Relaxed surfaces of Fe2CoNi (Fm-3m)

Miller indices refer to the conventional cell with roughly a = 5.7 Å. A slab's termination, or an adsorbate's site, needn't be the most stable one. Unless it was free, the lattice is the bulk crystal's, which may come from another functional.

A (110) slab (6 Co, 12 Fe and 6 Ni atoms, net moment 52.6 μB), relaxed in r2SCAN with the first 8 atoms held:
24
Lattice="4.0195 0 0 0 5.6844 0 0 0 24.1886" pbc="T T F"
Co 0 0 11.089
Fe 2.01 1.421 11.089
Ni 0 2.842 11.089
Fe 2.01 4.263 11.089
Ni 2.01 0 13.099
Fe 0 1.421 13.099
Co 2.01 2.842 13.099
Fe 0 4.263 13.099
Fe 2.01 1.415 6.997
Fe 2.01 4.269 6.997
Co 0 0 7.216
Ni 0 2.842 7.213
Ni 2.01 0 9.036
Fe 0 1.413 9.089
Co 2.01 2.842 9.076
Fe 0 4.272 9.089
Co 0 0 15.112
Fe 2.01 1.43 15.1
Fe 2.01 4.255 15.1
Ni 0 2.842 15.153
Ni 2.01 0 16.975
Co 2.01 2.842 16.972
Fe 0 1.427 17.191
Fe 0 4.257 17.191

A (111) slab (8 Co, 16 Fe and 8 Ni atoms, net moment 70.2 μB), relaxed in r2SCAN:
32
Lattice="4.0195 0 0 0 6.9619 0 0 0 27.2675" pbc="T T F"
Ni 0 2.249 7.395
Fe 2.01 1.019 7.883
Fe 0 4.621 7.949
Co 2.01 3.389 8.71
Co 0 6.911 8.81
Fe 2.01 5.712 9.358
Fe 0 2.271 9.604
Ni 2.01 1.039 10.303
Ni 0 4.646 10.369
Fe 2.01 3.429 11.129
Fe 0 6.931 11.22
Co 0 2.299 12.022
Co 2.01 5.751 11.963
Fe 2.01 1.097 12.791
Fe 0 4.648 12.846
Ni 2.01 3.411 13.541
Ni 0 0.07 13.726
Fe 2.01 5.795 14.422
Fe 0 2.384 14.476
Co 2.01 1.182 15.245
Co 0 4.692 15.304
Fe 2.01 3.512 16.047
Fe 0 0.052 16.138
Ni 2.01 5.797 16.899
Ni 0 2.442 16.964
Fe 2.01 1.21 17.664
Fe 0 4.73 17.909
Co 2.01 3.532 18.458
Co 0 0.092 18.558
Fe 2.01 5.822 19.318
Fe 0 2.462 19.385
Ni 2.01 1.232 19.873

A (331) slab (16 Co, 32 Fe and 16 Ni atoms, net moment 140.9 μB), relaxed in r2SCAN:
64
Lattice="8.0389 0 0 2.0097 8.7602 0 0 0 24.5727" pbc="T T F"
Co 2.153 8.591 7.294
Fe 4.114 7.284 7.479
Fe 8.063 7.278 7.48
Ni 6.097 5.897 7.896
Ni 2.066 6.001 7.882
Fe 8.116 4.542 7.996
Fe 4.064 4.563 8.004
Co 6.085 3.238 8.499
Fe 4.065 1.871 8.584
Co 2.071 3.25 8.553
Fe 8.106 1.883 8.657
Ni 2.059 0.482 9.038
Ni 6.088 0.505 8.979
Fe 6.093 7.899 9.172
Fe 2.075 7.848 9.402
Co 4.091 6.439 9.707
Co 8.094 6.428 9.679
Fe 6.079 5.022 10.027
Fe 2.074 5.071 10.046
Ni 4.063 3.681 10.317
Ni 8.118 3.684 10.334
Fe 6.079 2.296 10.632
Fe 2.067 2.263 10.717
Co 4.08 0.921 10.899
Co 8.079 0.927 11.005
Fe 8.078 8.302 11.262
Fe 4.089 8.307 11.366
Ni 6.13 6.936 11.462
Ni 2.027 6.929 11.685
Fe 8.039 5.526 11.967
Fe 4.057 5.572 11.991
Co 6.02 4.137 12.279
Co 2.018 4.163 12.294
Fe 3.982 2.727 12.582
Fe 8.039 2.773 12.606
Ni 6.012 1.37 12.887
Ni 1.909 1.363 13.111
Fe 5.959 8.753 13.206
Fe 10.009 8.757 13.311
Co 7.999 7.372 13.568
Co 3.959 7.379 13.673
Fe 1.959 6.003 13.941
Fe 5.972 6.036 13.855
Ni 7.96 4.616 14.239
Ni 3.976 4.619 14.255
Fe 5.965 3.228 14.527
Fe 1.96 3.278 14.546
Co 3.948 1.86 14.866
Co 7.983 1.871 14.894
Fe 5.964 0.451 15.171
Fe 1.946 0.4 15.401
Ni 5.98 7.817 15.534
Ni 1.951 7.795 15.594
Fe 7.972 6.416 15.916
Co 5.968 5.05 16.02
Fe 3.974 6.428 15.988
Co 1.954 5.061 16.074
Fe 3.975 3.736 16.568
Fe 7.962 3.757 16.577
Ni 5.973 2.299 16.69
Ni 1.942 2.402 16.677
Fe 3.925 1.015 17.094
Fe 8.015 1.021 17.093
Co 7.895 8.468 17.279

A (211) slab (9 Co, 18 Fe and 9 Ni atoms, net moment 79.4 μB), relaxed in r2SCAN:
36
Lattice="4.0195 0 0 0 9.8456 0 0 0 23.4225" pbc="T T F"
Fe 2.01 7.463 7.14
Co 2.01 0.045 7.226
Fe 2.01 2.582 7.163
Ni 2.01 5.029 7.28
Fe 0 4.115 8.11
Fe 0 9.021 8.111
Ni 0 1.676 8.201
Co 0 6.602 8.275
Fe 2.01 0.848 9.371
Co 2.01 3.292 9.414
Fe 2.01 5.776 9.416
Ni 2.01 8.248 9.399
Co 0 0.004 10.545
Fe 0 2.464 10.544
Ni 0 4.901 10.512
Fe 0 7.397 10.561
Ni 2.01 1.641 11.711
Fe 2.01 4.102 11.721
Co 2.01 6.564 11.711
Fe 2.01 9.025 11.701
Fe 0 0.818 12.878
Co 0 3.278 12.878
Fe 0 5.731 12.862
Ni 0 8.227 12.91
Ni 2.01 4.879 14.023
Fe 2.01 7.352 14.006
Co 2.01 9.836 14.008
Fe 2.01 2.434 14.051
Co 0 6.525 15.148
Ni 0 1.606 15.222
Fe 0 4.107 15.312
Fe 0 9.013 15.312
Ni 2.01 8.098 16.143
Co 2.01 3.237 16.197
Fe 2.01 0.7 16.259
Fe 2.01 5.665 16.282
